Relaxed structures from a DFT study of Ti(N(CH3)2)2Cp adsorbed on Si-terminated C54-TiSi2(111)

They can include metastable forms and reference structures, such as a clean host or a free molecule. Learned potentials proposed many of the starting structures, and made any amorphous part.

A slab (C9H17N2Si64Ti33), relaxed in rev-vdW-DF2 with the first 40 atoms held:
125
Lattice="13.9682 0 0 -5.9337 13.0041 0 0 0 25" pbc="T T F"
Si 10.981 0.555 6
Si 1.509 2.181 6
Si 6.006 3.806 6
Si 10.502 5.432 6
Si 1.03 7.057 6
Si 5.526 8.683 6
Si -3.946 10.308 6
Si 0.551 11.934 6
Si 8.08 1.548 6.934
Si -1.392 3.174 6.934
Si 3.104 4.799 6.934
Si 7.601 6.425 6.934
Si -1.871 8.05 6.934
Si 2.625 9.676 6.934
Si 7.122 11.301 6.934
Si -2.35 12.927 6.934
Ti 13.449 0.798 7.256
Ti 3.977 2.423 7.256
Ti 8.473 4.049 7.256
Ti -0.999 5.674 7.256
Ti 3.498 7.3 7.256
Ti 7.994 8.925 7.256
Ti -1.478 10.551 7.256
Ti 3.019 12.176 7.256
Ti 6.051 0.165 8.19
Ti 10.548 1.791 8.19
Ti 1.076 3.416 8.19
Ti 5.572 5.042 8.19
Ti 10.068 6.667 8.19
Ti 0.597 8.293 8.19
Ti 5.093 9.918 8.19
Ti -4.379 11.544 8.19
Si 1.948 1.04 8.512
Si 6.445 2.666 8.512
Si 10.941 4.291 8.512
Si 1.469 5.917 8.512
Si 5.965 7.542 8.512
Si -3.506 9.168 8.512
Si 0.99 10.793 8.512
Si 5.486 12.419 8.512
Si 8.504 0.454 9.458
Si 13.002 2.08 9.459
Si 3.532 3.706 9.46
Si 8.03 5.33 9.451
Si -1.456 6.948 9.45
Si 3.036 8.595 9.455
Si 7.537 10.211 9.469
Si -1.93 11.829 9.456
Si 4.334 1.295 9.742
Si 8.837 2.915 9.743
Si -0.643 4.548 9.731
Si 3.847 6.171 9.719
Si 8.362 7.793 9.737
Si -1.118 9.416 9.731
Si 7.874 12.673 9.743
Si 3.399 11.041 9.765
Si 10.916 0.652 10.543
Si 5.943 3.907 10.533
Si 5.442 8.76 10.495
Si -4.016 10.407 10.544
Si 0.478 12.044 10.521
Si 1.452 2.296 10.552
Si 10.428 5.543 10.55
Si 0.949 7.203 10.578
Ti 6.811 1.52 11.145
Ti 11.311 3.149 11.132
Ti 1.828 4.799 11.13
Ti 6.355 6.391 11.117
Ti -3.116 8.031 11.142
Ti 1.366 9.68 11.132
Ti -3.624 12.898 11.127
Ti 5.819 11.251 11.192
Ti 13.365 0.92 11.908
Ti 3.885 2.579 11.902
Ti 8.393 4.196 11.898
Ti -1.043 5.808 11.899
Ti 3.406 7.439 11.869
Ti 7.914 9.051 11.895
Ti -1.545 10.669 11.896
Ti 2.927 12.32 11.877
Si -0.269 3.455 12.238
Si 4.649 0.228 12.26
Si 9.177 1.856 12.276
Si 4.187 5.134 12.293
Si 8.73 6.726 12.286
Si -0.634 8.303 12.293
Si 8.227 11.582 12.27
Si 5.575 8.625 12.809
Si 3.489 9.955 12.765
Si 11.06 0.475 12.903
Si 1.601 2.032 12.911
Si 6.078 3.731 12.889
Si 10.628 5.341 12.909
Si -3.847 10.193 12.902
Si 0.624 11.916 12.869
Si 1.233 6.87 13.07
H 2.264 4.637 14.523
H 6.314 6.291 14.55
Ti 3.506 7.644 14.644
H 1.246 9.628 14.645
N 3.36 9.812 14.703
N 1.48 6.584 14.91
H 5.335 10.566 14.948
H 0.557 4.673 15.015
C 1.546 5.13 15.191
H 4.036 11.757 15.198
C 5.586 6.607 15.294
C 2.027 10.086 15.268
H 1.833 11.174 15.292
C 4.331 10.707 15.368
H 4.305 4.798 15.512
H 0.182 8.182 15.483
H -0.473 6.557 15.741
C 4.529 5.819 15.81
C 0.447 7.166 15.793
H 6.233 8.69 15.76
C 5.539 7.873 15.934
H 1.834 4.944 16.238
H 1.958 9.703 16.303
H 4.356 10.524 16.453
C 3.832 6.595 16.773
H 0.796 7.185 16.84
C 4.45 7.866 16.843
H 2.979 6.277 17.365
H 4.147 8.68 17.497

A slab (C9H17N2Si64Ti33, net moment 0.5 μB), relaxed in rev-vdW-DF2 with the first 40 atoms held:
125
Lattice="13.9682 0 0 -5.9337 13.0041 0 0 0 25" pbc="T T F"
Si 10.981 0.555 6
Si 1.509 2.181 6
Si 6.006 3.806 6
Si 10.502 5.432 6
Si 1.03 7.057 6
Si 5.526 8.683 6
Si -3.946 10.308 6
Si 0.551 11.934 6
Si 8.08 1.548 6.934
Si -1.392 3.174 6.934
Si 3.104 4.799 6.934
Si 7.601 6.425 6.934
Si -1.871 8.05 6.934
Si 2.625 9.676 6.934
Si 7.122 11.301 6.934
Si -2.35 12.927 6.934
Ti 13.449 0.798 7.256
Ti 3.977 2.423 7.256
Ti 8.473 4.049 7.256
Ti -0.999 5.674 7.256
Ti 3.498 7.3 7.256
Ti 7.994 8.925 7.256
Ti -1.478 10.551 7.256
Ti 3.019 12.176 7.256
Ti 6.051 0.165 8.19
Ti 10.548 1.791 8.19
Ti 1.076 3.416 8.19
Ti 5.572 5.042 8.19
Ti 10.068 6.667 8.19
Ti 0.597 8.293 8.19
Ti 5.093 9.918 8.19
Ti -4.379 11.544 8.19
Si 1.948 1.04 8.512
Si 6.445 2.666 8.512
Si 10.941 4.291 8.512
Si 1.469 5.917 8.512
Si 5.965 7.542 8.512
Si -3.506 9.168 8.512
Si 0.99 10.793 8.512
Si 5.486 12.419 8.512
Si 8.497 0.45 9.439
Si 12.997 2.088 9.453
Si 3.533 3.707 9.457
Si 8.024 5.332 9.461
Si -1.448 6.957 9.454
Si 3.047 8.58 9.469
Si 7.542 10.201 9.466
Si -1.934 11.827 9.454
Si 4.332 1.292 9.736
Si 8.831 2.922 9.728
Si -0.638 4.549 9.732
Si 8.359 7.793 9.74
Si -1.118 9.422 9.74
Si 7.864 12.669 9.727
Si 3.864 6.176 9.75
Si 3.399 11.027 9.77
Si 10.887 0.688 10.547
Si 1.438 2.288 10.543
Si 5.933 3.919 10.544
Si 0.962 7.175 10.541
Si 5.435 8.777 10.5
Si -4.011 10.416 10.55
Si 0.489 12.047 10.54
Si 10.438 5.536 10.55
Ti 6.817 1.536 11.125
Ti 11.311 3.148 11.131
Ti 1.834 4.775 11.128
Ti -3.134 8.028 11.133
Ti 1.373 9.658 11.139
Ti -3.612 12.907 11.131
Ti 6.341 6.403 11.156
Ti 5.843 11.288 11.156
Ti 13.322 0.916 11.881
Ti 3.888 2.566 11.902
Ti 8.399 4.161 11.908
Ti -1.081 5.801 11.899
Ti 3.404 7.477 11.908
Ti 7.917 9.06 11.901
Ti -1.524 10.686 11.912
Ti 2.95 12.313 11.87
Si 4.724 0.227 12.246
Si 8.246 11.597 12.247
Si 9.258 1.8 12.275
Si -0.285 3.452 12.262
Si 4.196 5.117 12.26
Si 8.718 6.715 12.273
Si -0.748 8.333 12.258
Si 5.534 8.783 12.81
Si 1.582 2.046 12.901
Si 6.087 3.743 12.904
Si 10.595 5.328 12.916
Si 1.12 6.881 12.883
Si 3.407 10.018 12.944
Si -3.833 10.208 12.911
Si 0.696 11.853 12.885
Si 11.06 0.25 13.008
H 0.948 9.817 14.537
H 6.469 1.204 14.672
H 6.135 11.193 14.711
Ti 2.988 12.335 14.688
N 3.047 10.111 14.845
N 11.061 0.056 14.877
H 10.73 2.155 15.085
H 1.844 8.373 15.06
H 12.425 1.647 15.236
C 1.759 9.466 15.189
C 6.139 12.089 15.346
H 7.15 12.527 15.281
C 7.106 0.71 15.402
C 11.385 1.371 15.484
H 5.069 9.803 15.469
H 8.709 2.217 15.724
H 4.004 8.399 15.671
C 4.055 9.501 15.738
H 0.111 11.776 15.765
C 8.29 1.243 15.964
C 0.954 12.43 15.976
H 1.493 9.669 16.238
H 5.942 11.807 16.395
H 11.289 1.331 16.58
H 3.86 9.794 16.784
C 8.804 0.292 16.89
C 2.005 12.18 16.895
H 9.695 0.399 17.501
H 2.13 11.289 17.505

A slab (C9H17N2Si64Ti33), relaxed in rev-vdW-DF2 with the first 40 atoms held:
125
Lattice="13.9682 0 0 -5.9337 13.0041 0 0 0 25" pbc="T T F"
Si 10.981 0.555 6
Si 1.509 2.181 6
Si 6.006 3.806 6
Si 10.502 5.432 6
Si 1.03 7.057 6
Si 5.526 8.683 6
Si -3.946 10.308 6
Si 0.551 11.934 6
Si 8.08 1.548 6.934
Si -1.392 3.174 6.934
Si 3.104 4.799 6.934
Si 7.601 6.425 6.934
Si -1.871 8.05 6.934
Si 2.625 9.676 6.934
Si 7.122 11.301 6.934
Si -2.35 12.927 6.934
Ti 13.449 0.798 7.256
Ti 3.977 2.423 7.256
Ti 8.473 4.049 7.256
Ti -0.999 5.674 7.256
Ti 3.498 7.3 7.256
Ti 7.994 8.925 7.256
Ti -1.478 10.551 7.256
Ti 3.019 12.176 7.256
Ti 6.051 0.165 8.19
Ti 10.548 1.791 8.19
Ti 1.076 3.416 8.19
Ti 5.572 5.042 8.19
Ti 10.068 6.667 8.19
Ti 0.597 8.293 8.19
Ti 5.093 9.918 8.19
Ti -4.379 11.544 8.19
Si 1.948 1.04 8.512
Si 6.445 2.666 8.512
Si 10.941 4.291 8.512
Si 1.469 5.917 8.512
Si 5.965 7.542 8.512
Si -3.506 9.168 8.512
Si 0.99 10.793 8.512
Si 5.486 12.419 8.512
Si 12.993 2.082 9.438
Si 8.506 0.455 9.453
Si 3.528 3.698 9.46
Si 8.035 5.328 9.465
Si -1.443 6.955 9.466
Si 3.058 8.574 9.453
Si 7.54 10.205 9.452
Si -1.935 11.835 9.468
Si 8.838 2.921 9.742
Si -0.635 4.546 9.725
Si 3.861 6.169 9.734
Si 8.355 7.797 9.746
Si -1.115 9.415 9.725
Si 3.377 11.043 9.724
Si 7.87 12.681 9.701
Si 4.32 1.286 9.765
Si 10.902 0.668 10.543
Si 5.94 3.909 10.548
Si 0.973 7.161 10.549
Si 0.484 12.04 10.505
Si 1.435 2.3 10.58
Si 10.442 5.551 10.555
Si 5.466 8.789 10.555
Si -4.027 10.416 10.559
Ti 11.327 3.156 11.128
Ti 1.844 4.778 11.102
Ti 1.375 9.65 11.113
Ti 5.854 11.285 11.123
Ti 6.817 1.514 11.155
Ti 6.345 6.398 11.152
Ti -3.124 8.049 11.175
Ti -3.636 12.889 11.178
Ti 13.344 0.924 11.853
Ti 3.845 2.523 11.947
Ti 8.4 4.176 11.909
Ti -1.052 5.761 11.911
Ti 3.43 7.433 11.903
Ti 7.951 9.062 11.909
Ti -1.547 10.669 11.878
Ti 2.96 12.308 11.877
Si -0.738 8.317 12.241
Si 8.261 11.575 12.196
Si 9.203 1.839 12.262
Si -0.142 3.386 12.254
Si 4.213 5.076 12.26
Si 8.737 6.718 12.292
Si 3.761 9.962 12.26
Si 4.696 0.203 12.42
Si 0.686 11.738 12.818
Si 11.082 0.445 12.906
Si 6.086 3.684 12.903
Si 10.611 5.291 12.913
Si 1.143 6.925 12.914
Si 5.656 8.582 12.917
Si 1.612 1.785 13.048
Si -3.791 10.532 13.085
Ti 3.269 0.012 14.597
H 6.269 0.855 14.743
H -0.002 0.094 14.836
N 1.559 1.528 14.889
H -1.668 9.84 14.853
N -3.565 10.825 14.92
H 2.633 3.36 15.107
H -3.045 8.776 15.224
H 0.873 3.492 15.308
H 8.34 11.236 15.251
C 5.438 0.606 15.399
C 0.316 0.956 15.434
H -0.5 1.701 15.392
C -2.619 9.78 15.4
C 1.752 2.857 15.522
H 4.491 2.589 15.736
C -4.798 10.706 15.728
H -0.272 11.406 15.677
H 8.875 9.645 15.818
C 4.511 1.525 15.948
C -0.804 12.325 15.913
H 0.457 0.646 16.485
H -2.429 9.885 16.478
H 1.85 2.769 16.614
H -4.64 11.113 16.742
C 3.649 0.811 16.826
C -1.905 12.46 16.802
H 2.841 1.221 17.422
H -2.373 11.671 17.381

A slab (C9H17N2Si64Ti33), relaxed in rev-vdW-DF2 with the first 40 atoms held:
125
Lattice="13.9682 0 0 -5.9337 13.0041 0 0 0 25" pbc="T T F"
Si 10.981 0.555 6
Si 1.509 2.181 6
Si 6.006 3.806 6
Si 10.502 5.432 6
Si 1.03 7.057 6
Si 5.526 8.683 6
Si -3.946 10.308 6
Si 0.551 11.934 6
Si 8.08 1.548 6.934
Si -1.392 3.174 6.934
Si 3.104 4.799 6.934
Si 7.601 6.425 6.934
Si -1.871 8.05 6.934
Si 2.625 9.676 6.934
Si 7.122 11.301 6.934
Si -2.35 12.927 6.934
Ti 13.449 0.798 7.256
Ti 3.977 2.423 7.256
Ti 8.473 4.049 7.256
Ti -0.999 5.674 7.256
Ti 3.498 7.3 7.256
Ti 7.994 8.925 7.256
Ti -1.478 10.551 7.256
Ti 3.019 12.176 7.256
Ti 6.051 0.165 8.19
Ti 10.548 1.791 8.19
Ti 1.076 3.416 8.19
Ti 5.572 5.042 8.19
Ti 10.068 6.667 8.19
Ti 0.597 8.293 8.19
Ti 5.093 9.918 8.19
Ti -4.379 11.544 8.19
Si 1.948 1.04 8.512
Si 6.445 2.666 8.512
Si 10.941 4.291 8.512
Si 1.469 5.917 8.512
Si 5.965 7.542 8.512
Si -3.506 9.168 8.512
Si 0.99 10.793 8.512
Si 5.486 12.419 8.512
Si 8.503 0.452 9.442
Si 12.996 2.082 9.453
Si 3.527 3.702 9.459
Si 8.027 5.328 9.458
Si -1.445 6.957 9.456
Si 3.057 8.577 9.455
Si 7.553 10.204 9.46
Si -1.933 11.825 9.455
Si 4.335 1.287 9.736
Si 8.836 2.921 9.719
Si -0.638 4.547 9.73
Si 3.859 6.169 9.739
Si 8.357 7.79 9.741
Si -1.119 9.423 9.74
Si 3.374 11.044 9.725
Si 7.866 12.675 9.732
Si 1.435 2.285 10.546
Si 5.929 3.91 10.533
Si 10.44 5.543 10.548
Si 0.97 7.162 10.543
Si 5.469 8.792 10.544
Si 10.897 0.687 10.575
Si -4.013 10.416 10.552
Si 0.484 12.048 10.569
Ti 6.828 1.536 11.123
Ti 11.312 3.16 11.106
Ti 1.833 4.769 11.132
Ti 6.337 6.394 11.141
Ti -3.134 8.029 11.137
Ti 1.361 9.649 11.109
Ti 5.853 11.289 11.132
Ti -3.61 12.905 11.135
Ti 13.295 0.91 11.906
Ti 3.89 2.549 11.902
Ti 8.411 4.153 11.894
Ti -1.079 5.8 11.9
Ti 3.411 7.435 11.9
Ti 7.921 9.052 11.902
Ti -1.532 10.679 11.92
Ti 2.947 12.296 11.892
Si 4.751 0.21 12.244
Si 9.307 1.789 12.249
Si -0.288 3.447 12.264
Si 4.195 5.092 12.274
Si 8.714 6.704 12.268
Si -0.747 8.331 12.261
Si 3.733 9.977 12.281
Si 8.246 11.592 12.251
Si 1.575 2.035 12.902
Si 6.1 3.762 12.886
Si 10.6 5.318 12.912
Si 1.121 6.903 12.897
Si 5.614 8.565 12.905
Si -3.835 10.202 12.914
Si 0.706 11.806 12.931
Si 11.012 0.177 13.08
H 6.659 1.506 14.319
H 1.621 9.66 14.404
H 5.619 10.836 14.824
H 7 11.967 14.931
Ti 2.928 12.355 14.963
N 5.08 12.898 14.965
C 7.169 1.099 15.188
H 12.624 1.237 15.33
H 11.016 1.999 15.335
H 2.654 8.534 15.311
C 5.977 11.76 15.294
H 8.924 2.441 15.391
C 2.115 9.499 15.371
C 11.569 1.099 15.629
C 8.367 1.58 15.75
N 3.035 10.578 15.693
H -0.08 12.379 15.755
C 0.811 12.975 15.945
H 1.331 9.401 16.151
H 6.023 11.623 16.385
H 11.532 0.982 16.724
C 8.686 0.753 16.871
H 4.396 9.483 16.88
C 3.671 10.314 16.974
C 1.734 12.783 17
H 4.21 11.193 17.351
H 9.535 0.876 17.538
H 2.924 10.017 17.737
H 1.684 12.004 17.756
